Relaxed surfaces of Ni5O6F2H4 (P2/m)

Miller indices refer to the conventional cell with roughly a = 9.7 Å, b = 3.0 Å, c = 10.0 Å, beta = 100.6°. A slab's termination, or an adsorbate's site, needn't be the most stable one. Unless it was free, the lattice is the bulk crystal's, which may come from another functional.

A (10-1) slab (8 F, 16 H, 20 Ni and 24 O atoms, net moment 8 μB), relaxed in r2SCAN+U:
68
Lattice="3.044 0 0 0 12.5972 0 0 0 31.8936" pbc="T T F"
H 1.522 8.245 7.248
O 1.522 7.467 7.806
H 1.522 3.976 7.949
Ni 0 6.186 8.051
O 1.522 4.904 8.188
H 0 10.122 9.24
O 0 9.313 9.755
Ni 1.522 7.978 9.865
O 0 6.506 10.053
Ni 1.522 5.018 10.303
H 0 2.772 10.415
O 0 3.732 10.573
F 0 0.971 10.884
F 1.522 11.161 11.53
Ni 0 9.761 11.72
O 1.522 8.275 11.918
Ni 1.522 0.53 12.084
Ni 0 6.83 12.181
O 1.522 5.373 12.361
Ni 0 3.902 12.562
F 1.522 2.492 12.752
F 0 0.13 13.409
O 0 9.91 13.696
H 0 10.864 13.856
Ni 1.522 8.611 14.042
O 0 7.137 14.242
O 0 4.322 14.504
Ni 1.522 5.669 14.484
H 1.522 2.28 14.587
H 0 3.566 15.101
H 1.522 10.929 15.342
O 1.522 1.783 15.417
Ni 0 0.456 15.501
O 1.522 11.767 15.814
O 1.522 8.747 16.08
Ni 0 7.46 16.393
O 1.522 6.133 16.476
H 1.522 9.585 16.552
H 0 4.351 16.793
H 1.522 5.636 17.307
Ni 1.522 2.248 17.41
O 0 3.594 17.39
O 0 0.78 17.652
Ni 1.522 11.902 17.851
H 0 9.649 18.037
O 0 10.603 18.197
F 0 7.786 18.485
F 1.522 5.425 19.142
Ni 0 4.014 19.332
O 1.522 2.543 19.533
Ni 0 1.086 19.713
Ni 1.522 7.387 19.81
O 1.522 12.238 19.976
Ni 0 10.753 20.173
F 1.522 9.353 20.364
F 0 6.945 21.01
O 0 4.184 21.32
H 0 5.144 21.478
Ni 1.522 2.898 21.59
O 0 1.41 21.841
Ni 1.522 12.536 22.029
O 0 11.201 22.139
H 0 10.392 22.654
O 1.522 3.013 23.705
Ni 0 1.731 23.843
H 1.522 3.94 23.945
O 1.522 0.449 24.088
H 1.522 12.269 24.646

A (001) slab (8 F, 16 H, 20 Ni and 24 O atoms, net moment 8 μB), relaxed in r2SCAN+U with the first 41 atoms held:
68
Lattice="3.044 0 0 0 9.5544 0 0 0 34.3754" pbc="T T F"
O 0 6.159 11.24
Ni 1.522 2.556 11.37
Ni 0 0 11.835
Ni 1.522 6.999 12.3
O 0 3.395 12.43
H 0 4.33 12.662
O 1.522 1.047 12.87
O 0 8.059 13.335
Ni 0 2.071 13.912
O 1.522 5.669 13.869
H 1.522 4.707 13.953
Ni 1.522 9.101 14.384
Ni 0 6.546 14.866
F 1.522 3.084 14.965
O 0 0.597 15.232
O 1.522 7.551 15.727
H 0 1.018 16.1
F 0 5.045 16.387
H 1.522 7.685 16.68
Ni 1.522 3.797 16.861
H 1.522 9.463 17.041
F 0 2.549 17.334
H 0 6.576 17.621
O 1.522 0.043 17.994
O 0 6.997 18.489
F 1.522 4.509 18.756
Ni 0 1.048 18.855
Ni 1.522 8.047 19.337
H 1.522 2.887 19.768
Ni 0 5.522 19.809
O 1.522 1.924 19.852
O 0 9.089 20.386
O 1.522 6.546 20.851
H 0 3.263 21.059
O 0 4.199 21.291
Ni 1.522 0.595 21.421
Ni 0 7.594 21.886
Ni 1.522 5.038 22.351
O 0 1.434 22.481
H 0 2.37 22.713
O 1.522 8.641 22.921
H 1.522 1.68 6.998
H 0 8.654 7.525
O 1.522 1.986 7.905
O 0 8.966 8.431
Ni 0 2.923 8.832
F 1.522 6.44 8.827
Ni 1.522 0.422 9.298
H 1.522 4.849 9.534
O 1.522 3.883 9.707
Ni 0 7.436 9.73
O 0 1.511 10.325
O 1.522 8.537 10.805
H 0 5.235 10.972
O 0 6.103 23.391
Ni 0 0.094 23.945
H 1.522 2.782 24.006
O 1.522 3.746 23.956
Ni 1.522 7.15 24.45
F 1.522 1.145 24.93
Ni 0 4.622 24.965
O 0 8.203 25.287
O 1.522 5.632 25.808
H 0 8.556 26.185
F 0 3.097 26.495
H 1.522 5.87 26.736
Ni 1.522 1.809 26.765
F 0 0.728 27.379

A (211) slab (20 F, 40 H, 50 Ni and 60 O atoms, net moment 20 μB), relaxed in r2SCAN+U:
170
Lattice="10.6836 0 0 0.0191 11.3291 0 0 0 25.6461" pbc="T T F"
H 6.498 8.789 6.287
O 5.422 5.971 6.757
H 6.336 5.765 6.966
F 5.377 3.003 7.162
O 6.134 8.843 7.175
F 6.706 0.458 7.361
H 4.096 1.481 7.388
O 2.522 3.627 7.444
Ni 4.173 4.664 7.406
Ni 4.592 7.58 7.512
Ni 5.161 10.487 7.616
H 1.003 1.88 7.804
O 10.234 4.178 7.823
O 2.929 6.366 7.835
O 3.901 0.682 7.901
O 3.432 9.266 7.92
Ni 6.945 2.269 8.048
Ni 1.307 5.104 8.014
H 2.596 2.887 8.054
H 9.982 3.279 8.06
Ni 1.795 8.015 8.184
Ni 2.259 10.878 8.182
H 7.325 7.625 8.287
H 7.809 10.334 8.329
O 0.973 1.116 8.393
O 0.126 6.808 8.387
Ni 9.103 5.555 8.494
O 0.605 9.706 8.455
Ni 10.045 0.038 8.689
F 7.387 4.175 8.685
Ni 9.683 8.448 8.667
F 8.755 1.717 8.835
O 8.063 7.227 8.783
O 8.582 10.123 8.872
F 4.569 4.622 9.438
O 4.855 7.512 9.51
O 5.355 10.526 9.595
F 5.96 2.118 9.768
Ni 3.336 6.272 9.837
Ni 4.263 0.867 9.928
H 3.297 3.237 9.868
H 5.646 7.135 9.912
Ni 3.83 9.206 9.95
H 6.253 10.479 9.937
O 1.684 5.149 10.008
H 0.018 3.568 10.19
O 2.116 7.964 10.224
O 2.585 10.939 10.233
O 3.058 2.426 10.335
Ni 6.242 4.036 10.366
Ni 0.426 6.682 10.431
Ni 1.355 1.308 10.452
O 9.346 5.604 10.471
Ni 0.912 9.665 10.499
H 1.703 4.355 10.554
O 10.344 0.051 10.722
O 9.89 8.424 10.726
H 6.861 0.855 10.832
O 0.074 2.832 10.811
H 9.053 4.773 10.875
Ni 8.16 7.171 10.868
H 6.249 8.929 10.885
Ni 9.121 1.732 10.982
Ni 8.669 10.106 10.957
F 6.477 5.897 11.126
O 7.619 0.487 11.303
F 7.902 3.412 11.328
O 7.115 8.824 11.29
O 4.451 0.863 11.949
F 3.686 6.267 11.901
O 3.975 9.178 11.967
F 5.115 3.802 12.061
Ni 3.405 2.534 12.334
H 2.443 4.905 12.324
Ni 2.455 7.937 12.261
Ni 2.933 10.891 12.317
H 5.319 0.778 12.355
O 0.811 6.824 12.422
H 4.712 8.799 12.464
O 1.68 1.258 12.575
H 9.861 5.268 12.635
O 1.229 9.629 12.578
Ni 0 0 12.823
Ni 0.478 2.975 12.828
O 2.2 4.084 12.771
Ni 5.351 5.665 12.823
Ni 10.225 8.354 12.818
O 8.503 7.245 12.875
H 0.842 6.062 13.011
O 9.473 1.7 13.068
O 9.022 10.071 13.071
H 5.991 2.53 13.182
O 9.892 4.505 13.224
Ni 7.769 0.438 13.329
H 8.26 6.424 13.322
Ni 7.297 8.795 13.312
H 5.384 10.551 13.291
Ni 8.247 3.393 13.385
F 5.588 7.528 13.585
O 6.727 2.151 13.679
F 7.017 5.062 13.746
O 6.252 10.466 13.697
F 2.8 7.917 14.318
O 3.084 10.842 14.343
O 3.587 2.506 14.356
F 4.226 5.432 14.521
Ni 2.034 1.224 14.689
Ni 1.582 9.597 14.664
H 4.454 2.4 14.761
Ni 2.542 4.158 14.778
H 1.649 6.556 14.772
O 10.629 8.497 14.835
H 3.842 10.474 14.814
O 0.812 2.905 14.92
O 0.359 11.278 14.924
Ni 9.791 1.664 15.147
H 9 6.974 15.092
Ni 10.277 4.647 15.215
O 1.357 5.725 15.175
Ni 9.348 10.021 15.194
Ni 4.461 7.293 15.28
O 7.644 8.903 15.311
O 8.118 0.39 15.413
O 8.586 3.365 15.422
H 10.685 7.761 15.457
O 9.018 6.181 15.638
H 4.45 0.85 15.709
Ni 6.873 2.123 15.696
H 5.057 4.194 15.734
Ni 6.439 10.462 15.718
Ni 7.367 5.057 15.809
H 7.405 8.092 15.778
F 4.743 9.211 15.878
O 5.348 0.803 16.052
O 5.848 3.817 16.136
F 6.134 6.707 16.208
O 2.121 1.206 16.774
F 1.947 9.612 16.812
O 2.64 4.103 16.864
Ni 1.02 2.881 16.98
F 3.315 7.154 16.961
Ni 0.658 11.291 16.957
O 10.098 1.623 17.191
Ni 1.6 5.775 17.153
H 2.894 0.995 17.317
O 10.577 4.521 17.259
O 9.73 10.213 17.253
H 3.377 3.704 17.359
Ni 8.443 0.451 17.464
Ni 8.908 3.314 17.462
Ni 9.396 6.225 17.632
H 0.721 8.05 17.586
H 8.107 8.443 17.592
Ni 3.758 9.061 17.598
O 7.27 2.063 17.726
O 6.802 10.647 17.745
O 7.773 4.963 17.811
O 0.468 7.151 17.823
H 9.7 9.449 17.842
Ni 5.542 0.842 18.03
Ni 6.111 3.75 18.134
Ni 6.53 6.665 18.24
O 8.181 7.702 18.202
H 6.607 9.848 18.258
F 3.997 10.871 18.285
O 4.568 2.487 18.471
F 5.326 8.326 18.484
H 4.366 5.565 18.68
O 5.28 5.359 18.889
H 4.204 2.54 19.359

A (101) slab (8 F, 16 H, 20 Ni and 24 O atoms, net moment 8 μB), relaxed in r2SCAN+U:
68
Lattice="3.044 0 0 0 15.285 0 0 0 29.0353" pbc="T T F"
F 1.522 14.969 7.059
H 0 2.122 7.477
H 0 12.656 7.804
Ni 0 15.071 8.316
O 0 1.798 8.38
O 0 13.078 8.665
H 1.522 4.481 8.81
H 1.522 10.555 9.428
Ni 1.522 1.999 9.673
O 1.522 4.069 9.675
O 1.522 15.182 9.897
Ni 1.522 13.083 9.973
O 1.522 11.018 10.267
F 0 6.471 10.866
Ni 0 4.254 10.969
O 0 2.136 11.179
Ni 0 0.007 11.286
Ni 1.522 7.564 11.531
O 0 13.15 11.481
Ni 0 11.037 11.575
F 0 8.842 11.752
O 1.522 4.282 12.306
Ni 1.522 2.242 12.626
O 1.522 0.105 12.796
H 1.522 5.007 12.942
O 1.522 11.189 12.899
Ni 1.522 13.261 12.922
F 1.522 6.909 13.352
H 1.522 10.687 13.719
H 0 9.282 13.846
O 0 2.178 13.996
Ni 0 0.198 14.197
H 0 4.488 14.236
O 0 13.494 14.273
H 0 2.71 14.799
Ni 0 7 14.838
O 0 8.989 14.763
O 0 5.02 15.039
H 0 13.201 15.189
H 1.522 11.796 15.316
F 1.522 0.289 15.684
H 1.522 2.191 16.093
Ni 1.522 9.222 16.114
O 1.522 11.294 16.137
O 1.522 7.093 16.24
Ni 1.522 4.956 16.409
O 1.522 2.916 16.729
F 0 13.641 17.284
Ni 0 11.446 17.46
Ni 1.522 14.919 17.505
O 0 9.333 17.555
Ni 0 7.191 17.749
O 0 5.062 17.857
Ni 0 2.944 18.066
F 0 0.727 18.17
O 1.522 11.465 18.769
O 1.522 7.301 19.138
Ni 1.522 9.4 19.062
O 1.522 3.129 19.36
Ni 1.522 5.199 19.362
H 1.522 11.928 19.607
H 1.522 2.717 20.225
O 0 9.405 20.371
O 0 5.4 20.656
Ni 0 7.412 20.719
H 0 9.827 21.231
H 0 5.076 21.558
F 1.522 7.514 21.977

A (112) slab (20 F, 40 H, 50 Ni and 60 O atoms, net moment 20 μB), relaxed in r2SCAN+U:
170
Lattice="10.0276 0 0 -0.0203 11.9137 0 0 0 26.4092" pbc="T T F"
H 5.54 0.019 6.39
H 5.722 3.085 6.63
O 4.796 3.052 6.87
F 5.11 8.96 7.147
O 5.07 0.036 7.226
F 5.205 6.007 7.247
H 2.204 8.409 7.378
Ni 3.793 1.544 7.615
Ni 3.827 4.557 7.581
Ni 3.836 10.458 7.592
O 2.352 5.811 7.751
O 2.341 9.185 7.933
O 2.395 0.064 8.055
O 2.39 3.001 8.082
H 9.351 8.542 8.053
Ni 5.746 7.535 8.281
Ni 1.008 4.507 8.399
O 9.46 5.748 8.358
H 2.674 6.464 8.381
Ni 0.967 10.597 8.404
Ni 1.017 1.566 8.49
H 6.166 0.08 8.718
O 9.518 9.239 8.692
O 9.605 0.096 8.824
H 9.554 6.617 8.754
O 9.613 3.022 8.853
H 6.02 3.206 9.141
Ni 8.186 4.564 9.149
Ni 8.137 10.557 9.133
Ni 8.242 1.585 9.179
O 6.886 0.105 9.387
F 6.698 9.006 9.396
O 6.911 3.102 9.502
F 6.694 6.145 9.523
F 4.229 7.345 9.541
O 4.214 1.505 9.592
F 4.341 4.469 9.584
H 5.111 10.149 9.644
O 4.165 10.322 9.552
H 5.137 1.429 9.858
H 1.196 6.743 9.884
Ni 2.842 8.852 9.917
Ni 2.948 2.992 10.045
Ni 2.943 11.895 10.044
O 1.514 4.359 10.359
O 1.409 7.521 10.409
O 1.436 10.388 10.409
O 1.51 1.481 10.491
H 8.159 6.954 10.559
Ni 5.041 5.94 10.726
Ni 10.004 8.917 10.721
Ni 0.051 0.008 10.837
Ni 0.075 3.02 10.862
H 1.939 5.037 10.898
O 8.585 4.397 11.097
O 8.566 10.437 11.134
O 8.614 1.505 11.217
O 8.541 7.599 11.17
Ni 7.145 0.043 11.522
Ni 7.125 8.945 11.484
H 4.992 10.417 11.546
Ni 7.163 3.048 11.567
H 8.671 5.197 11.625
H 4.973 1.738 11.807
F 3.376 5.79 11.917
F 5.707 7.455 11.883
O 3.208 8.765 11.913
O 5.873 10.427 11.938
O 5.895 1.565 12.038
F 5.747 4.553 12.019
F 3.405 2.902 12.078
H 4.138 8.538 12.051
O 3.232 11.844 12.053
H 0.386 5.186 12.324
Ni 1.922 7.295 12.368
Ni 1.991 1.411 12.497
Ni 1.962 10.313 12.452
H 4.106 11.852 12.459
O 0.573 2.77 12.809
O 0.477 8.847 12.802
O 0.508 5.962 12.881
O 0.517 11.829 12.876
H 7.18 5.361 13.034
Ni 9.056 7.352 13.134
Ni 4.08 4.4 13.205
Ni 9.083 10.357 13.205
Ni 9.131 1.448 13.275
H 0.98 3.438 13.375
O 7.651 2.838 13.529
O 7.622 8.884 13.534
O 7.586 6.029 13.6
O 7.662 11.866 13.607
Ni 6.169 7.389 13.912
Ni 6.238 1.505 14.041
H 4.033 8.861 13.95
Ni 6.176 10.401 13.957
H 7.773 3.613 14.085
F 4.754 5.898 14.331
H 4.021 0.261 14.358
F 2.412 4.247 14.39
O 2.265 7.235 14.371
O 4.907 8.869 14.356
O 4.951 0.035 14.496
F 2.452 1.345 14.527
F 4.784 3.009 14.492
O 2.266 10.286 14.472
H 3.186 7.062 14.603
H 9.516 3.602 14.784
Ni 0.996 5.751 14.843
Ni 1.015 8.757 14.887
H 3.147 10.296 14.863
Ni 1.014 11.768 14.926
O 9.646 1.201 15.239
O 9.573 7.294 15.193
O 9.601 4.403 15.312
O 9.601 10.276 15.275
H 6.22 3.763 15.511
Ni 8.084 5.78 15.547
Ni 8.109 8.792 15.572
Ni 3.119 2.86 15.683
Ni 8.162 11.796 15.688
H 0 1.845 15.85
O 6.649 7.319 15.919
O 6.75 1.279 16.001
O 6.703 10.325 16
O 6.645 4.441 16.05
Ni 5.211 5.808 16.364
Ni 5.196 8.819 16.365
H 6.964 2.057 16.525
Ni 5.297 11.861 16.492
H 3.023 7.371 16.552
F 3.818 4.331 16.825
O 3.946 7.294 16.817
H 3.028 10.565 16.766
F 3.93 1.454 16.868
F 1.466 2.654 16.887
O 1.249 5.697 16.907
O 3.974 10.391 16.858
O 1.273 8.695 17.022
F 1.441 11.708 17.013
Ni 9.944 7.215 17.231
Ni 10 4.236 17.26
H 2.139 5.594 17.268
Ni 0.002 10.157 17.276
O 8.574 5.778 17.557
O 8.582 8.704 17.585
H 8.633 2.182 17.655
H 1.994 8.72 17.691
O 8.648 11.474 17.718
Ni 7.142 7.234 17.919
H 5.486 2.335 18.028
Ni 7.151 4.292 18.01
Ni 7.171 10.116 18.006
Ni 2.413 1.265 18.128
O 8.727 3.052 18.051
O 5.769 5.799 18.327
H 8.835 0.258 18.356
O 5.764 8.735 18.354
O 5.798 11.529 18.476
O 5.807 2.989 18.658
Ni 4.333 4.242 18.828
Ni 4.366 7.256 18.795
Ni 4.303 10.255 18.817
H 5.955 0.391 19.031
F 2.954 2.792 19.163
O 3.089 8.764 19.183
F 3.029 11.753 19.262
O 3.363 5.748 19.539
H 2.437 5.715 19.779
H 2.619 8.78 20.02

A (100) slab (8 F, 16 H, 20 Ni and 24 O atoms, net moment 8 μB), relaxed in r2SCAN+U with the first 42 atoms held:
68
Lattice="3.044 0 0 0 10.2408 0 0 0 33.5894" pbc="T T F"
Ni 0 0 11.399
Ni 1.522 2.588 11.356
Ni 1.522 7.652 11.441
H 1.522 5.113 12.306
O 0 1.759 12.579
O 1.522 4.204 12.62
O 0 7.021 12.635
O 1.522 9.425 12.625
H 0 6.249 13.214
Ni 1.522 0.946 13.818
Ni 0 3.551 13.771
Ni 0 8.599 13.829
O 0 0.066 14.845
O 1.522 2.741 14.822
F 0 5.331 14.953
F 1.522 7.759 15.025
H 0 0.018 15.807
H 1.522 3.008 15.751
Ni 1.522 6.035 16.087
H 0 1.812 16.368
H 1.522 9.063 16.424
F 1.522 4.311 17.15
F 0 6.739 17.222
O 0 1.763 17.33
O 1.522 9.329 17.353
Ni 0 3.471 18.345
Ni 1.522 0.884 18.357
Ni 0 8.519 18.404
H 0 5.821 18.961
O 0 5.049 19.54
O 0 0.07 19.596
O 1.522 2.645 19.55
O 1.522 7.866 19.555
H 1.522 6.957 19.869
Ni 1.522 4.418 20.733
Ni 0 1.829 20.776
Ni 1.522 9.482 20.819
H 1.522 6.943 21.684
O 1.522 1.014 22.002
O 0 3.589 21.957
O 1.522 6.033 21.997
O 0 8.85 22.012
H 0 0.069 7.009
H 1.522 7.596 6.996
F 1.522 2.395 7.878
O 1.522 7.502 7.95
O 0 10.129 7.95
Ni 0 1.661 8.926
Ni 0 6.794 9.028
Ni 1.522 9.336 8.986
H 0 3.984 9.591
O 1.522 6.036 10.094
O 1.522 0.782 10.212
O 0 3.234 10.19
O 0 8.453 10.217
H 1.522 5.13 10.423
H 0 8.074 22.583
Ni 0 0.203 23.208
Ni 1.522 2.773 23.189
Ni 0 5.372 23.156
O 0 1.914 24.222
O 1.522 4.555 24.201
F 0 7.145 24.302
F 1.522 9.643 24.38
H 0 1.801 25.175
H 1.522 4.501 25.158
Ni 1.522 7.974 25.384
F 0 8.289 26.542

A (310) slab (20 F, 40 H, 50 Ni and 60 O atoms, net moment 20 μB), relaxed in r2SCAN+U with the first 70 atoms held:
170
Lattice="10.2408 0 0 1.8294 13.0893 0 0 0 26.5953" pbc="T T F"
Ni 0 0 11.117
Ni 6.035 6.545 11.117
O 1.763 8.497 11.34
O 4.204 1.937 11.355
O 9.425 1.94 11.352
H 3.008 6.304 11.352
F 6.739 8.419 11.416
H 5.113 1.712 11.574
Ni 3.551 3.823 11.642
Ni 8.599 3.865 11.602
Ni 11.125 10.294 11.714
F 7.759 5.784 11.858
O 10.311 12.244 11.94
H 6.249 3.424 12.031
O 2.741 5.638 12
H 1.812 7.807 12.012
O 5.049 12.204 11.979
Ni 2.588 1.031 12.237
Ni 7.652 1.093 12.177
O 7.021 3.009 12.435
H 10.258 7.406 12.403
O 9.329 9.575 12.415
H 5.821 11.789 12.384
O 1.759 2.969 12.474
F 4.311 9.429 12.557
Ni 0.946 4.919 12.7
H 5.128 0.412 12.84
Ni 3.471 11.348 12.813
Ni 8.519 11.39 12.772
F 5.331 6.794 12.999
O 0.816 0.183 13.063
O 6.037 0.187 13.059
O 10.307 6.716 13.074
H 9.063 8.909 13.063
Ni 10.241 2.124 13.298
Ni 6.035 8.668 13.298
O 4.204 4.06 13.536
O 9.425 4.064 13.533
H 3.008 8.427 13.532
O 1.763 10.62 13.521
F 6.739 10.543 13.597
H 5.113 3.836 13.755
Ni 3.551 5.947 13.823
Ni 8.599 5.989 13.783
Ni 11.125 12.418 13.895
F 7.759 7.907 14.039
O 8.482 1.278 14.121
O 3.22 1.238 14.16
H 6.249 5.548 14.212
O 2.741 7.762 14.18
H 1.812 9.931 14.193
Ni 2.588 3.155 14.418
Ni 7.652 3.216 14.358
H 3.991 0.823 14.564
O 7.021 5.133 14.616
H 10.258 9.529 14.584
O 9.329 11.698 14.596
O 1.759 5.093 14.655
F 4.311 11.553 14.737
Ni 11.186 7.043 14.881
Ni 1.642 0.382 14.993
Ni 6.689 0.424 14.953
H 5.128 2.535 15.021
O 0.816 2.307 15.243
O 6.037 2.311 15.24
F 5.331 8.917 15.179
H 9.063 11.033 15.244
O 10.307 8.84 15.255
Ni 10.241 4.247 15.478
Ni 6.035 10.792 15.478
H 6.326 10.494 6.373
O 5.47 10.853 6.609
H 2.617 1.973 6.903
Ni 5.139 12.553 7.331
O 4.834 8.009 7.458
O 2.626 1.29 7.577
H 5.712 7.694 7.694
Ni 4.304 9.852 7.884
H 10.289 3.142 8.051
O 3.509 11.831 8.231
F 4.306 5.22 8.35
Ni 0.912 0.596 8.46
Ni 3.502 7.103 8.505
O 10.285 2.405 8.666
F 5.312 2.563 8.743
O 2.632 9.103 8.788
O 1.71 6.496 8.908
Ni 1.845 10.969 9.049
Ni 5.934 4.39 9.083
O 6.008 12.912 9.075
H 2.992 4.178 9.151
H 6.936 12.706 9.224
O 11.265 12.906 9.233
F 6.717 6.195 9.286
Ni 3.567 1.734 9.426
Ni 8.63 1.731 9.487
H 1.637 5.747 9.506
Ni 11.167 8.218 9.493
F 7.727 3.585 9.632
H 8.737 6.968 9.612
O 5.067 10.089 9.748
H 6.28 1.325 9.769
O 2.729 3.51 9.805
O 10.348 10.178 9.813
O 9.355 7.591 10.01
Ni 9.593 12.035 10.029
H 5.836 9.613 10.085
Ni 4.431 11.991 10.083
O 7.022 0.84 10.172
O 1.769 0.865 10.299
H 10.144 5.403 10.373
F 4.298 7.323 10.398
Ni 0.953 2.82 10.498
Ni 3.488 9.23 10.645
Ni 8.616 9.251 10.595
H 7.006 11.324 10.563
O 7.921 11.111 10.777
O 10.298 4.605 10.895
O 2.661 11.167 10.917
F 5.323 4.647 10.955
F 6.747 12.69 15.64
O 9.409 6.17 15.678
O 12.013 12.731 15.7
O 4.15 6.225 15.819
Ni 8.582 8.106 15.95
H 5.064 6.013 16.033
Ni 3.454 8.086 16
Ni 9.288 1.427 16.097
F 7.772 10.014 16.197
H 1.926 11.934 16.222
O 8.472 3.382 16.296
O 3.219 3.407 16.423
Ni 7.639 5.345 16.512
H 6.234 7.724 16.51
Ni 2.477 5.301 16.566
O 2.715 9.745 16.585
O 7.512 0.737 16.79
H 3.961 2.922 16.826
O 1.723 7.158 16.782
O 7.003 7.248 16.847
F 2.514 0.662 16.964
H 3.333 10.369 16.984
Ni 1.611 2.516 17.109
Ni 11.144 9.118 17.102
H 10.433 11.59 17.09
Ni 6.674 2.513 17.169
F 5.353 11.142 17.31
H 7.248 0.07 17.445
O 0.805 4.431 17.362
H 5.135 4.63 17.372
O 6.062 4.425 17.521
Ni 10.225 6.368 17.546
Ni 6.136 12.946 17.513
O 10.361 10.84 17.687
O 9.438 8.234 17.807
F 4.929 1.684 17.852
O 10.196 1.842 17.929
Ni 9.329 3.652 18.136
Ni 8.568 10.234 18.09
F 7.764 12.117 18.245
O 8.561 5.505 18.364
H 10.193 1.105 18.544
Ni 7.767 7.485 18.711
H 6.359 9.642 18.901
O 7.615 2.957 19.019
O 7.236 9.327 19.137
Ni 6.932 4.783 19.264
H 7.624 2.275 19.692
O 6.6 6.484 19.986
H 5.744 6.843 20.222

A (311) slab (20 F, 40 H, 50 Ni and 60 O atoms, net moment 20 μB), relaxed in r2SCAN+U with the first 65 atoms held:
170
Lattice="10.6836 0 0 -0.8482 13.1893 0 0 0 25.1117" pbc="T T F"
Ni 9.11 1.399 10.511
F 7.871 3.107 10.538
H 4.712 8.595 10.489
O 0.823 6.622 10.814
O 7.597 0.234 11.032
Ni -0.454 8.202 10.951
O 9.016 9.946 10.952
Ni 7.788 11.675 10.961
F 5.11 3.595 11.134
H 2.449 4.723 11.139
H 5.368 10.494 11.118
O 8.509 7.128 11.293
Ni 7.298 8.739 11.427
O 4.463 0.685 11.509
H 9.833 5.19 11.531
Ni 5.351 5.569 11.516
H 0.87 5.948 11.501
O 6.239 10.453 11.523
Ni 3.404 2.398 11.604
O 2.194 4.009 11.738
H 5.335 0.644 11.914
H 8.253 6.415 11.893
F 5.592 7.542 11.898
O 3.105 10.904 12
O 1.686 1.192 12.079
Ni 0.473 2.936 12.081
Ni 2.067 12.652 12.07
O 9.88 4.515 12.218
H 5.99 2.543 12.542
F 2.831 8.03 12.494
Ni 1.593 9.738 12.52
O 0.367 11.455 12.543
Ni 0 0 12.553
O 9.468 1.734 12.563
Ni 8.242 3.451 12.586
F 7.004 5.159 12.612
H 3.845 10.646 12.564
O -0.044 8.674 12.888
Ni 7.769 0.538 13.036
Ni 9.363 10.254 13.026
O 8.149 11.998 13.027
O 6.73 2.285 13.106
F 4.243 5.647 13.208
H 1.582 6.775 13.214
H 4.5 12.546 13.193
O 7.642 9.18 13.368
Ni 6.431 10.791 13.502
O 3.596 2.736 13.583
H 8.966 7.242 13.606
Ni 4.484 7.621 13.59
H 0.002 8 13.575
O 5.372 12.505 13.597
Ni 2.537 4.45 13.679
O 1.326 6.061 13.813
H 4.468 2.696 13.988
H 7.386 8.466 13.967
F 4.725 9.594 13.973
Ni 2.048 1.514 14.145
O 2.238 12.956 14.074
O 0.819 3.243 14.154
Ni 10.289 4.987 14.155
O 9.013 6.567 14.292
H 5.123 4.595 14.617
F 1.964 10.082 14.569
Ni 0.726 11.79 14.595
H 5.53 9.529 6.457
H 3.88 0.439 6.821
O 5.229 9.786 7.333
H 0.919 1.059 7.413
Ni 4.106 11.332 7.514
O 3.017 12.952 7.501
O 4.598 6.843 7.55
H 5.496 6.678 7.848
O 0.959 0.326 8.031
Ni 3.711 8.528 7.975
O 2.512 10.262 8.02
Ni 1.326 11.925 8.051
F 4.585 4.027 8.429
Ni 3.337 5.66 8.417
H 6.86 11.203 8.384
F 8.891 0.972 8.546
O 2.063 7.419 8.477
Ni 0.879 9.085 8.524
O -0.3 10.812 8.496
Ni 9.141 12.547 8.524
O 1.677 4.665 8.585
H 6.408 8.642 8.837
O 9.358 5.242 8.898
Ni 0.43 6.191 8.881
O 9.914 7.934 8.934
O 7.672 11.273 8.897
H 3.274 2.656 9.022
Ni 8.787 9.607 8.957
F 5.902 1.583 9.157
H 1.697 4 9.28
H 0.028 3.065 9.402
H 9.141 4.421 9.355
Ni 8.227 6.706 9.364
O 7.188 8.407 9.357
O 4.486 11.841 9.378
Ni 4.294 0.394 9.502
Ni 6.153 3.477 9.484
O 3.049 1.952 9.649
H 5.382 11.84 9.731
F 6.525 5.464 9.815
O 3.977 8.874 9.934
Ni 1.348 0.884 9.997
Ni 2.939 10.605 10.037
O 1.727 12.342 10.017
O 0.088 2.452 10.141
H 6.912 0.556 10.422
F 3.71 6.001 10.423
Ni 2.463 7.693 10.472
O 1.243 9.418 10.512
Ni 0.027 11.142 10.52
O 9.502 12.843 10.524
O 0.362 0.32 14.613
Ni 9.807 2.052 14.581
O 8.594 3.765 14.59
Ni 7.371 5.498 14.641
H 3.008 12.682 14.587
F 6.135 7.192 14.676
O 9.773 10.736 14.971
O 8.137 0.84 15.078
Ni 6.89 2.593 15.078
Ni 8.495 12.295 15.114
O 5.86 4.321 15.171
H 4.478 1.36 15.314
F 3.318 7.668 15.284
O 6.793 11.235 15.453
H 9.84 10.039 15.632
Ni 5.615 12.841 15.58
O 5.369 1.346 15.677
O 2.649 4.764 15.741
Ni 3.643 9.628 15.689
Ni 1.616 6.469 15.756
H 8.133 9.177 15.845
F 3.944 11.685 15.956
H 6.544 10.523 16.066
O 2.157 1.9 16.214
Ni 1.05 3.586 16.151
O -0.093 5.23 16.162
H 3.419 4.51 16.271
Ni 9.399 6.971 16.255
O 0.479 7.858 16.361
H 0.791 8.767 16.368
O 8.173 8.516 16.542
Ni 0.651 0.714 16.6
O 10.127 2.374 16.608
Ni 8.925 4.089 16.587
O 7.764 5.756 16.632
F 5.323 9.179 16.644
Ni 6.51 7.513 16.697
F 1.023 12.244 16.68
H 2.937 1.891 16.784
Ni 8.483 1.273 17.061
O 7.283 2.893 17.09
Ni 6.102 4.627 17.15
O 8.89 12.867 17.084
H 4.344 6.515 17.349
F 2.589 10.015 17.359
Ni 2.746 11.902 17.467
O 6.847 0.197 17.57
Ni 5.59 1.743 17.606
O 5.259 6.34 17.579
O 4.581 3.407 17.728
H 8.919 12.14 17.709
F 4.04 0.43 18.141
H 6.038 12.695 18.234
H 4.204 3.638 18.581
